Relaxed crystal structures

LiYbBi (P63mc), relaxed in r2SCAN+rVV10:
{"group": "P6_3mc", "cell": {"a": 9.509, "c": 7.53}, "sites": [["Li", "2b", "1/3", "2/3", 0], ["Li", "6c", 0.1668, 0.8332, 0.3474], ["Yb", "2a", 0, 0, 0.1492], ["Yb", "6c", 0.4839, 0.5161, 0.6603], ["Bi", "2b", "1/3", "2/3", 0.3918], ["Bi", "6c", 0.1667, 0.8333, 0.9253]]}

LiYbSb (Pnma), relaxed in r2SCAN+rVV10:
{"group": "Pnma", "cell": {"a": 7.435, "b": 4.598, "c": 8.145}, "sites": [["Li", "4c", 0.1611, 0.25, 0.0756], ["Yb", "4c", 0.0074, 0.25, 0.7095], ["Sb", "4c", 0.2673, 0.25, 0.4052]]}

LiYbAs (Pnma), relaxed in r2SCAN+rVV10:
{"group": "Pnma", "cell": {"a": 7.066, "b": 4.232, "c": 7.833}, "sites": [["Li", "4c", 0.1489, 0.25, 0.0674], ["Yb", "4c", 0.0175, 0.25, 0.696], ["As", "4c", 0.2657, 0.25, 0.3952]]}

LiYbAs (P-62m), relaxed in r2SCAN+rVV10:
{"group": "P-62m", "cell": {"a": 6.994, "c": 4.202}, "sites": [["Li", "3f", 0.2363, 0, 0], ["Yb", "3g", 0.5789, 0, 0.5], ["As", "2c", "1/3", "2/3", 0], ["As", "1b", 0, 0, 0.5]]}

LaYbAs (I4/mmm), relaxed in r2SCAN+rVV10:
{"group": "I4/mmm", "cell": {"a": 4.437, "c": 16.31}, "sites": [["Yb", "4c", 0, 0.5, 0], ["La", "4e", 0, 0, 0.3217], ["As", "4e", 0, 0, 0.1282]]}

YbScAs (I4/mmm), relaxed in r2SCAN+rVV10:
{"group": "I4/mmm", "cell": {"a": 4.223, "c": 15.149}, "sites": [["Sc", "4c", 0, 0.5, 0], ["Yb", "4e", 0, 0, 0.324], ["As", "4e", 0, 0, 0.1295]]}

YbYAs (I4/mmm), relaxed in r2SCAN+rVV10:
{"group": "I4/mmm", "cell": {"a": 4.242, "c": 15.854}, "sites": [["Yb", "4c", 0, 0.5, 0], ["Y", "4e", 0, 0, 0.3195], ["As", "4e", 0, 0, 0.1355]]}

CaYbAs (I4/mmm), relaxed in r2SCAN+rVV10:
{"group": "I4/mmm", "cell": {"a": 4.445, "c": 15.719}, "sites": [["Ca", "4c", 0, 0.5, 0], ["Yb", "4e", 0, 0, 0.3208], ["As", "4e", 0, 0, 0.1369]]}

Ca2As (I4/mmm), relaxed in r2SCAN+rVV10:
{"group": "I4/mmm", "cell": {"a": 4.529, "c": 15.752}, "sites": [["Ca", "4c", 0, 0.5, 0], ["Ca", "4e", 0, 0, 0.321], ["As", "4e", 0, 0, 0.1344]]}

LaYbAs (P4/nmm), relaxed in r2SCAN+rVV10:
{"group": "P4/nmm", "origin": 2, "cell": {"a": 4.369, "c": 8.41}, "sites": [["Yb", "2a", 0.75, 0.25, 0], ["La", "2c", 0.25, 0.25, 0.3596], ["As", "2c", 0.25, 0.25, 0.7475]]}
